Relaxed structures: I41/amd ThCl4(001) on I4/mmm Sr3Ti2O7(001)

1 cell of ThCl4(001) on 5 of Sr3Ti2O7(001), with [100] along [2-10]; the film is strained by +2.5% and +2.5% in the plane and −2.2% along its normal. The learned potential PET-MAD placed the film on the substrate, for up to three pairs of terminations. DFT then relaxed up to 6 Å on each side of the interface, with the rest of the substrate held and the rest of the film rigid, and the same atoms of each slab alone.

The interface (40 Cl, 70 O, 30 Sr, 10 Th and 20 Ti atoms), relaxed in r2SCAN+rVV10:
170
Lattice="3.896 7.7921 0 -7.7921 3.896 0 0 0 51.2" pbc="T T F"
O -3.9 3.893 6.764
O -0.004 3.893 6.764
O -3.9 7.789 6.764
O -0.004 7.789 6.764
O 3.892 7.789 6.764
Sr -1.94 1.952 6.965
Sr -5.836 5.848 6.965
Sr -1.94 5.848 6.965
Sr 1.956 5.848 6.965
Sr -1.94 9.744 6.965
O -0.001 1.946 8.713
Ti -7.787 3.898 8.673
O -5.845 3.894 8.713
Ti -3.891 3.898 8.673
O -1.949 3.894 8.713
Ti 0.005 3.898 8.673
O 1.947 3.894 8.713
O -3.897 5.842 8.713
O -0.001 5.842 8.713
Ti -3.891 7.794 8.673
O -1.949 7.79 8.713
Ti 0.005 7.794 8.673
O 1.947 7.79 8.713
O -3.897 9.738 8.713
O -0.001 9.738 8.713
Sr -1.943 1.949 10.695
O -3.898 3.894 10.681
O -0.002 3.894 10.681
Sr -5.839 5.845 10.695
Sr -1.943 5.845 10.695
Sr 1.953 5.845 10.695
O -3.898 7.79 10.681
O -0.002 7.79 10.681
O 3.894 7.79 10.681
Sr -1.943 9.741 10.695
Ti 0 0 12.65
O -3.896 1.948 12.621
O 0 1.948 12.621
O -5.844 3.896 12.621
Ti -3.896 3.896 12.65
O -1.948 3.896 12.621
Ti 0 3.896 12.65
O 1.948 3.896 12.621
O -3.896 5.844 12.621
O 0 5.844 12.621
Ti -3.896 7.792 12.65
O -1.948 7.792 12.621
Ti 0 7.792 12.65
O 1.948 7.792 12.621
O -3.896 9.74 12.621
Sr -1.948 1.948 14.418
Sr -5.844 5.844 14.418
Sr -1.948 5.844 14.418
Sr 1.948 5.844 14.418
Sr -1.948 9.74 14.418
O 0 0 14.607
O -3.896 3.896 14.607
O 0 3.896 14.607
O -3.896 7.792 14.607
O 0 7.792 14.607
O -1.948 1.948 16.893
O -5.844 5.844 16.893
O -1.948 5.844 16.893
O 1.948 5.844 16.893
O -1.948 9.74 16.893
Sr 0 0 17.082
Sr -3.896 3.896 17.082
Sr 0 3.896 17.082
Sr -3.896 7.792 17.082
Sr 0 7.792 17.082
O -3.896 1.948 18.879
Ti -1.948 1.948 18.85
O 0 1.948 18.879
O -5.844 3.896 18.879
O -1.948 3.896 18.879
O 1.948 3.896 18.879
Ti -5.844 5.844 18.85
O -3.896 5.844 18.879
Ti -1.948 5.844 18.85
O 0 5.844 18.879
Ti 1.948 5.844 18.85
O -1.948 7.792 18.879
O 1.948 7.792 18.879
O -3.896 9.74 18.879
Ti -1.948 9.74 18.85
O -1.884 1.986 20.807
Sr -3.84 3.846 20.827
Sr -0.058 3.947 20.831
O -2.024 5.812 20.818
O 1.975 5.765 20.816
Sr 3.832 7.73 20.826
Sr -3.835 7.847 20.82
Sr 0 7.782 20.849
O -1.98 9.8 20.809
O -5.821 5.873 20.879
O -3.893 1.966 22.684
Ti -5.843 5.846 22.673
O -0.005 5.818 22.7
O -1.957 7.789 22.699
O 1.956 7.793 22.685
Ti -1.966 1.944 22.848
O -1.957 3.899 22.826
O -3.896 9.731 22.823
Ti -1.928 9.739 22.845
O 0.044 1.975 22.924
O -5.861 3.942 22.927
Ti -1.933 5.836 22.872
Ti 1.928 5.834 22.878
O -3.951 5.829 23.002
O -5.83 7.737 23.027
Sr -3.747 7.834 24.598
Sr 3.805 7.801 24.568
O -2.056 1.873 24.691
Sr -3.897 3.815 24.702
Sr -0.049 3.93 24.726
O -1.826 5.929 24.716
O 1.843 6.001 24.698
Sr 0.013 7.792 24.665
O -1.834 9.623 24.686
O -6.06 5.612 25.635
Cl -4.848 8.141 27.233
Cl -3.457 10.928 27.263
Cl -0.515 3.201 27.59
Cl -3.704 4.339 27.611
Th -6.06 5.628 27.704
Cl 1.217 6.839 28.89
Cl -1.728 8.331 28.888
Th -4.149 9.538 29.665
Cl -6.863 4.113 30.213
Cl -5.297 7.155 30.206
Cl -2.919 2.209 30.671
Cl -1.471 5.168 30.674
Th -0.255 7.588 31.274
Cl 2.122 6.393 31.955
Cl -2.626 8.787 31.959
Cl 0.22 2.469 32.528
Cl -4.605 4.913 32.529
Th -2.193 3.691 33.105
Cl -0.981 6.109 33.679
Cl 0.475 9.075 33.683
Cl -4.877 8.058 34.358
Cl -3.415 11.02 34.359
Th -6.092 5.641 34.935
Cl -0.712 2.966 35.511
Cl -3.677 4.419 35.509
Cl 1.239 6.861 36.188
Cl -1.728 8.313 36.187
Th -4.141 9.535 36.764
Cl -6.825 4.161 37.338
Cl -5.369 7.127 37.342
Cl -2.929 2.214 38.017
Cl -1.467 5.176 38.018
Th -0.247 7.588 38.594
Cl 2.168 6.367 39.168
Cl -2.66 8.81 39.17
Cl 0.201 2.498 39.819
Cl -4.59 4.888 39.816
Th -2.196 3.693 40.441
Cl -0.991 6.131 41.038
Cl 0.474 9.048 41.032
Cl -4.908 7.968 41.362
Cl -3.366 11.095 41.361
Th -6.094 5.639 42.215
Cl -0.722 2.964 42.84
Cl -3.67 4.425 42.842
Th -4.148 9.536 43.514
Cl 1.427 6.754 44.123
Cl -1.932 8.441 44.175
Cl -6.863 4.125 44.507
Cl -5.342 7.159 44.505

The strained slab of I41/amd ThCl4(001) alone (40 Cl and 10 Th atoms), relaxed in r2SCAN+rVV10:
50
Lattice="3.896 7.7921 0 -7.7921 3.896 0 0 0 30.72" pbc="T T F"
Cl -4.916 8.01 6.713
Cl -3.393 11.065 6.713
Cl -0.538 2.861 7.105
Cl -3.87 4.529 7.074
Th -6.098 5.639 7.68
Cl 1.218 6.851 8.365
Cl -1.729 8.322 8.364
Th -4.151 9.535 8.973
Cl -6.857 4.075 9.847
Cl -5.326 7.197 9.847
Cl -2.935 2.226 10.182
Cl -1.468 5.152 10.181
Th -0.255 7.586 10.758
Cl 2.14 6.398 11.384
Cl -2.647 8.778 11.384
Cl 0.214 2.467 12.04
Cl -4.611 4.911 12.041
Th -2.199 3.688 12.616
Cl -0.987 6.106 13.19
Cl 0.469 9.073 13.194
Cl -4.883 8.056 13.869
Cl -3.421 11.018 13.871
Th -6.097 5.638 14.447
Cl -0.718 2.964 15.022
Cl -3.682 4.417 15.021
Cl 1.233 6.859 15.7
Cl -1.734 8.311 15.699
Th -4.147 9.533 16.276
Cl -6.831 4.159 16.849
Cl -5.375 7.125 16.853
Cl -2.934 2.212 17.529
Cl -1.473 5.174 17.53
Th -0.253 7.586 18.106
Cl 2.162 6.365 18.68
Cl -2.665 8.808 18.681
Cl 0.195 2.496 19.33
Cl -4.596 4.886 19.327
Th -2.202 3.69 19.953
Cl -0.997 6.129 20.549
Cl 0.468 9.045 20.543
Cl -4.914 7.966 20.873
Cl -3.372 11.093 20.872
Th -6.1 5.637 21.726
Cl -0.727 2.962 22.352
Cl -3.676 4.423 22.353
Th -4.153 9.534 23.025
Cl 1.421 6.752 23.635
Cl -1.938 8.439 23.687
Cl -6.869 4.123 24.018
Cl -5.348 7.157 24.017
